Relaxed structures: bilayer NbS2

The layers stand free in vacuum.

One layer alone (NbS2), relaxed in r2SCAN+rVV10:
3
Lattice="3.3399 0 0 -1.6699 2.8924 0 0 0 25.92" pbc="T T F"
S 0 1.928 14.418
Nb 0 0 15.971
S 0 1.928 17.525
